Relaxed structures from a DFT study of the aqueous equilibrium [TaO(C2H4NO2)(OH)2(H2O)] ⇌ [TaO(C2H4NO2)(OH)3]⁻ + H⁺; ligand, in any protonation state: glycinate

They can include metastable forms and fragments. Learned potentials proposed many of the starting structures.

A dissolved species (2 C, 8 H, 1 N, 6 O and 1 Ta atoms, singlet), relaxed in B3LYP-D4 in a continuum of water:
18
pbc="F F F"
Ta -1.075 -0.093 0.63
N 0.251 0.537 -1.204
C 1.691 0.4 -0.917
C 1.921 -0.553 0.248
O 0.865 -0.821 0.957
O 3.04 -0.995 0.502
H -0.009 -0.058 -1.995
H 0.037 1.495 -1.49
H 2.098 1.376 -0.612
H 2.262 0.059 -1.792
O -2.495 0.783 -0.297
O -1.267 -1.791 -0.316
O -1.936 -0.705 2.259
O -0.366 1.517 1.466
H -2.599 1.224 -1.152
H -0.593 -2.477 -0.421
H -2.345 -1.582 2.321
H 0.521 1.684 1.813

A dissolved species (2 C, 10 H, 1 N, 7 O and 1 Ta atoms, singlet), relaxed in B3LYP-D4 in a continuum of water:
21
pbc="F F F"
Ta -0.868 0.857 1.301
N 1.019 -1.569 -1.038
C 1.749 -0.44 -1.663
C 1.018 0.892 -1.497
O -0.047 0.896 -0.791
O 1.505 1.882 -2.061
H 0.12 -1.742 -1.503
H 0.819 -1.352 -0.016
H 1.9 -0.649 -2.73
H 2.734 -0.362 -1.182
O 0.342 2.366 1.595
O -1.572 0.707 2.92
O -2.401 1.775 0.432
O 0.49 -0.643 1.429
O -2.045 -0.943 0.447
H 1.568 -2.435 -1.095
H 0.395 2.769 2.474
H -2.376 1.891 -0.529
H 0.469 -1.197 2.223
H -1.806 -1.817 0.798
H -3.014 -0.885 0.486

A dissolved species (2 C, 6 H, 1 N, 5 O and 1 Ta atoms, singlet), relaxed in B3LYP-D4 in a continuum of water:
15
pbc="F F F"
Ta 0.894 -0.722 -0.69
N -0.317 -0.038 1.163
C -1.061 1.211 0.927
C -1.32 1.367 -0.563
O -0.592 0.584 -1.319
O -2.121 2.179 -1.007
H -0.965 -0.799 1.391
H 0.304 0.051 1.974
H -2.009 1.248 1.481
H -0.447 2.069 1.24
O 1.002 -1.461 -2.48
O 1.075 -2.354 0.335
O 2.31 0.268 -0.415
H 1.63 -2.457 1.123
H 1.617 -1.146 -3.16

A dissolved species (2 C, 8 H, 1 N, 6 O and 1 Ta atoms, singlet), relaxed in B3LYP-D4 in a continuum of water:
18
pbc="F F F"
Ta 0.195 -0.961 0.776
N -1.06 0.817 -0.11
C -0.463 1.359 -1.345
C 1.001 0.957 -1.462
O 1.745 1.483 -2.288
O 1.377 0.007 -0.658
H -2.025 0.524 -0.283
H -1.109 1.545 0.607
H -0.549 2.453 -1.405
H -0.979 0.936 -2.22
O -1.335 -1.287 1.871
O 0.959 0.4 1.949
O 1.425 -2.362 1.318
O -0.451 -1.96 -0.768
H -2.211 -0.89 1.979
H 1.599 1.084 1.708
H 2.072 -2.225 2.027
H -0.19 -1.88 -1.696

A dissolved species (2 C, 8 H, 1 N, 6 O and 1 Ta atoms, singlet), relaxed in B3LYP-D4 in a continuum of water:
18
pbc="F F F"
Ta -0.531 1.147 0.364
N -0.104 -1.048 0.931
C -0.652 -2.015 -0.038
C -0.912 -1.328 -1.371
O -0.874 -0.025 -1.328
O -1.163 -1.967 -2.388
H -0.462 -1.237 1.871
H 0.913 -1.147 0.991
H 0.012 -2.877 -0.187
H -1.621 -2.392 0.324
O 1.691 0.77 -0.505
O -2.169 1.216 1.017
O -0.473 2.787 -0.698
O 0.481 1.576 1.976
H 0.305 2.988 -1.24
H 2.368 1.431 -0.284
H 1.443 1.475 2.033
H 1.748 0.647 -1.467

A dissolved species (2 C, 10 H, 1 N, 7 O and 1 Ta atoms, singlet), relaxed in B3LYP-D4 in a continuum of water:
21
pbc="F F F"
Ta 1.664 -0.551 -0.465
N -1.023 0.948 1.943
C -1.576 1.513 0.691
C -0.501 1.809 -0.35
O 0.659 1.272 -0.157
O -0.787 2.523 -1.31
H -0.46 1.641 2.452
H -1.781 0.656 2.572
H -2.267 0.776 0.258
H -2.14 2.427 0.915
O 0.66 -0.999 1.265
O 1.845 -0.078 -2.382
O 2.071 -2.464 -0.696
O 3.252 -0.017 0.116
O -0.559 -1.139 -1.298
H -0.621 -1.611 -2.144
H -1.093 -1.652 -0.672
H -0.396 0.1 1.746
H 1.362 -3.055 -0.99
H 1.12 -0.169 -3.017
H 0.571 -1.928 1.52

A dissolved species (2 C, 10 H, 1 N, 7 O and 1 Ta atoms, singlet), relaxed in B3LYP-D4 in a continuum of water:
21
pbc="F F F"
Ta -0.577 0.222 -0.727
N 1.087 -0.533 0.747
C 0.852 -0.155 2.148
C -0.641 -0.011 2.375
O -1.342 0.104 1.289
O -1.126 0.021 3.506
H 2.006 -0.207 0.441
H 1.098 -1.552 0.656
H 1.28 -0.877 2.857
H 1.309 0.827 2.343
O 1.464 -0.147 -1.85
O -0.815 0.531 -2.674
O 0.277 1.918 -0.309
O -0.713 -1.746 -0.842
O -2.466 0.787 -0.814
H 1.667 -1.091 -1.969
H 1.33 0.195 -2.752
H -1.695 0.842 -2.931
H 1.147 2.166 0.034
H -1.242 -2.084 -1.581
H -2.901 0.793 0.052

A dissolved species (2 C, 10 H, 1 N, 7 O and 1 Ta atoms, singlet), relaxed in B3LYP-D4 in a continuum of water:
21
pbc="F F F"
Ta 0.822 -0.459 -0.174
N -1.321 0.336 0.385
C -1.499 1.773 0.136
C -0.568 2.197 -0.983
O 0.395 1.359 -1.228
O -0.708 3.264 -1.579
H -1.543 0.114 1.358
H -1.976 -0.201 -0.19
H -2.538 2.035 -0.109
H -1.208 2.339 1.035
O -0.29 -1.93 1.282
O 2.486 0.02 -1.125
O 1.935 -2.073 0.145
O 1.23 0.463 1.494
O -0.275 -1.352 -1.554
H -1.059 -2.386 0.897
H 0.355 -2.635 1.47
H 2.431 0.87 -1.589
H 2.807 -2.058 -0.276
H 0.703 0.632 2.286
H -0.179 -2.307 -1.681

A dissolved species (2 C, 8 H, 1 N, 6 O and 1 Ta atoms, singlet), relaxed in B3LYP-D4 in a continuum of water:
18
pbc="F F F"
Ta 0.575 -0.68 -2.03
N 0.483 0.454 2.513
C -0.943 0.346 2.115
C -1.105 0.024 0.637
O -2.252 -0.073 0.18
O -0.015 -0.122 -0.022
H 0.569 0.664 3.518
H 0.997 -0.419 2.331
H -1.441 1.298 2.342
H -1.411 -0.447 2.714
O -1.365 -0.669 -2.35
O 1.007 -0.679 -3.934
O 1.95 0.689 -1.626
O 1.12 -2.307 -1.574
H 0.967 1.202 1.997
H -1.929 -0.478 -1.569
H 0.812 0.093 -4.489
H 1.982 1.105 -0.753

A dissolved species (2 C, 10 H, 1 N, 7 O and 1 Ta atoms, singlet), relaxed in B3LYP-D4 in a continuum of water:
21
pbc="F F F"
Ta 0.873 0.952 -0.799
N -0.056 -1.193 -0.33
C -0.716 -1.563 0.945
C -2.139 -1.021 1.077
O -3.1 -1.777 1.138
O -2.301 0.282 1.148
H -0.665 -1.456 -1.112
H 0.76 -1.805 -0.423
H -0.781 -2.655 1.038
H -0.111 -1.175 1.777
O 1.67 2.657 -1.261
O 1.54 -0.032 -2.331
O -0.869 1.332 -1.576
O -0.097 1.466 0.931
O 2.287 0.329 0.39
H 0.399 1.393 1.759
H 2.283 0.137 1.337
H 2.581 2.898 -1.033
H 1.585 -0.951 -2.626
H -1.739 1.378 -1.155
H -1.403 0.803 1.103

A dissolved species (2 C, 10 H, 1 N, 7 O and 1 Ta atoms, singlet), relaxed in B3LYP-D4 in a continuum of water:
21
pbc="F F F"
Ta -0.957 -0.759 -1.001
N 0.588 0.771 2.169
C 1.62 1.275 1.232
C 1.066 1.568 -0.159
O 1.759 2.213 -0.945
O -0.111 1.108 -0.427
H 0.098 -0.09 1.777
H 1.011 0.523 3.071
H 2.397 0.502 1.13
H 2.082 2.179 1.647
O -1.119 -0.431 -2.946
O -1.814 -2.5 -1.217
O -0.667 -1.276 0.934
O -2.599 0.274 -0.732
O 0.932 -1.239 -1.357
H -0.13 1.482 2.355
H -0.461 -0.774 -3.567
H -1.962 -3.088 -0.462
H -0.531 -2.186 1.237
H -2.668 1.238 -0.71
H 1.464 -0.79 -2.029

A dissolved species (2 C, 8 H, 1 N, 6 O and 1 Ta atoms, singlet), relaxed in B3LYP-D4 in a continuum of water:
18
pbc="F F F"
Ta -1.214 -0.111 -0.298
N 0.939 0.788 -0.558
C 1.905 0.208 0.393
C 1.185 -0.449 1.564
O -0.088 -0.643 1.389
O 1.793 -0.792 2.577
H 1.267 0.66 -1.518
H 0.869 1.8 -0.416
H 2.619 0.953 0.771
H 2.483 -0.584 -0.107
O -1.593 0.711 -1.978
O -0.412 -1.721 -1.056
O -2.896 -0.965 0.157
O -1.588 1.478 0.769
H -1.103 1.227 -2.634
H 0.194 -2.347 -0.635
H -3.086 -1.885 -0.084
H -1.273 1.673 1.663

A dissolved species (2 C, 8 H, 1 N, 6 O and 1 Ta atoms, singlet), relaxed in B3LYP-D4 in a continuum of water:
18
pbc="F F F"
Ta -0.493 -1.818 0.259
N -0.589 2.067 0.093
C 0.887 1.998 -0.017
C 1.464 0.727 0.598
O 0.612 -0.184 0.939
O 2.68 0.63 0.738
H -0.953 2.88 -0.42
H -1.041 1.187 -0.297
H 1.334 2.878 0.462
H 1.153 2.01 -1.084
O -1.355 -3.166 -0.858
O 1.253 -2.731 0.065
O -1.43 -0.345 -0.755
O -1.267 -2.188 1.808
H -2.22 -0.558 -1.273
H -1.18 -3.21 -1.811
H -0.89 2.166 1.071
H 2.037 -2.343 0.483

A dissolved species with 12 outer waters (2 C, 32 H, 1 N, 18 O and 1 Ta atoms, singlet), relaxed in B3LYP-D4 in a continuum of water:
54
pbc="F F F"
Ta 0.363 -0.895 0.165
N -0.653 0.364 -1.556
C 0.315 1.061 -2.42
C 1.749 0.827 -1.973
O 2.694 1.248 -2.649
O 1.901 0.18 -0.863
H -1.235 -0.253 -2.135
H -1.287 1.038 -1.124
H 0.147 2.148 -2.414
H 0.225 0.725 -3.462
O -1.434 -1.468 0.616
O 0.167 0.802 1.132
O 1.466 -1.756 1.464
O 0.621 -2.179 -1.228
H -2.142 -0.818 0.899
H 0.221 1.731 0.79
H 1.364 -1.685 2.457
H 0.711 -2.183 -2.219
O -1.629 -2.507 3.329
H -1.521 -2.309 2.377
H -2.073 -1.704 3.678
O 3.895 1.201 0.779
H 3.239 0.732 0.217
H 3.628 0.998 1.689
O -0.03 0.971 3.803
H 0.067 0.964 2.811
H 0.313 1.825 4.106
O 0.338 3.33 0.196
H 1.31 3.522 0.136
H -0.005 3.968 0.839
O 2.337 -0.249 -5.053
H 2.518 0.394 -4.335
H 1.919 0.274 -5.754
O 0.654 -2.182 -3.905
H 1.183 -1.464 -4.321
H -0.286 -1.899 -3.944
O 3.036 3.696 -0.002
H 3.386 4.382 0.587
H 3.408 2.845 0.339
O -2.003 -1.531 -3.458
H -2.325 -2.126 -2.734
H -2.753 -1.413 -4.06
O -3.335 0.194 1.449
H -3.202 1.097 1.123
H -3.137 0.236 2.417
O -2.568 0.046 4.064
H -3.069 0.38 4.822
H -1.681 0.487 4.094
O 0.92 -1.63 4.076
H 0.04 -2.049 3.921
H 0.701 -0.674 4.144
O -2.646 -3.06 -1.286
H -3.587 -3.107 -1.056
H -2.234 -2.521 -0.567

A dissolved species with 12 outer waters (2 C, 32 H, 1 N, 18 O and 1 Ta atoms, singlet), relaxed in B3LYP-D4 in a continuum of water:
54
pbc="F F F"
Ta 0.303 -0.449 -0.289
N -1.523 0.841 -0.962
C -1.189 1.759 -2.063
C 0.091 1.322 -2.756
O 0.494 1.898 -3.772
O 0.73 0.349 -2.192
H -2.27 0.197 -1.248
H -1.881 1.366 -0.161
H -1.009 2.769 -1.667
H -1.997 1.833 -2.805
O -0.784 -0.872 1.23
O 0.965 1.275 0.39
O 2.019 -1.29 0.019
O -0.386 -1.934 -1.367
H -1.691 -1.286 1.176
H 1.746 1.749 0.015
H 2.843 -0.78 0.261
H -0.669 -2.776 -0.917
O -0.734 3.189 1.368
H -0.087 2.564 0.958
H -1.215 2.603 1.991
O 3.243 2.151 -3.397
H 3.552 2.938 -3.872
H 2.297 2.05 -3.655
O -1.241 -4.21 -0.181
H -1.779 -3.95 0.582
H -0.449 -4.668 0.2
O -3.291 -1.791 1.007
H -3.555 -2.602 1.467
H -3.799 -1.053 1.437
O -3.22 -1.612 -1.798
H -2.265 -1.797 -1.894
H -3.367 -1.731 -0.834
O -4.403 0.357 2.219
H -3.532 0.73 2.502
H -4.77 1.005 1.599
O 4.233 0.137 0.505
H 3.965 1.002 0.112
H 4.381 0.321 1.445
O 0.746 5.036 2.757
H 1.273 4.536 3.397
H 0.217 4.35 2.277
O -1.849 1.122 2.885
H -1.356 0.424 2.395
H -1.588 1.025 3.814
O 3.217 2.398 -0.688
H 3.504 3.29 -0.441
H 3.248 2.361 -1.681
O 1.052 -5.42 0.668
H 1.24 -5.291 1.61
H 1.714 -4.853 0.193
O 2.702 -3.804 -0.766
H 2.477 -2.879 -0.489
H 3.649 -3.897 -0.585

A dissolved species with 12 outer waters (2 C, 32 H, 1 N, 18 O and 1 Ta atoms, singlet), relaxed in B3LYP-D4 in a continuum of water:
54
pbc="F F F"
Ta -1.304 0.093 -0.382
N -0.806 -2.072 0.268
C -1.207 -3.08 -0.729
C -1.441 -2.426 -2.079
O -1.587 -1.139 -2.054
O -1.509 -3.091 -3.117
H -1.224 -2.308 1.181
H 0.207 -2.099 0.397
H -0.468 -3.886 -0.831
H -2.163 -3.536 -0.427
O 0.861 -0.246 -1.172
O -2.947 0.04 0.3
O -1.381 1.678 -1.465
O -0.314 0.659 1.227
H -0.703 2.003 -2.123
H 1.577 0.192 -0.651
H 0.674 0.701 1.196
H 1.064 -0.179 -2.14
O -0.402 3.498 1.375
H -0.595 3.743 2.292
H -0.485 2.519 1.351
O 0.382 2.525 -3.294
H 0.766 1.665 -3.577
H 1.125 3.018 -2.87
O -1.327 0.91 3.745
H -0.946 0.804 2.838
H -0.653 1.396 4.244
O 2.204 3.664 0.623
H 2.713 4.259 1.193
H 1.266 3.707 0.947
O 2.407 3.972 -2.1
H 2.361 3.883 -1.117
H 3.282 3.634 -2.341
O -1.929 -1.487 4.88
H -1.671 -0.609 4.496
H -1.196 -1.734 5.464
O 1.261 -0.056 -3.841
H 2.135 -0.258 -4.206
H 0.61 -0.593 -4.368
O 4.408 -0.193 2.192
H 4.085 -0.677 2.969
H 4.908 -0.854 1.686
O -0.625 -1.471 -5.189
H -0.281 -2.041 -5.893
H -1.008 -2.088 -4.521
O -4.338 -2.19 1.186
H -3.905 -1.377 0.841
H -3.638 -2.595 1.741
O -2.144 -3.079 2.688
H -2.047 -2.555 3.526
H -1.97 -4 2.929
O 2.356 0.921 0.726
H 2.465 1.901 0.736
H 3.095 0.532 1.251
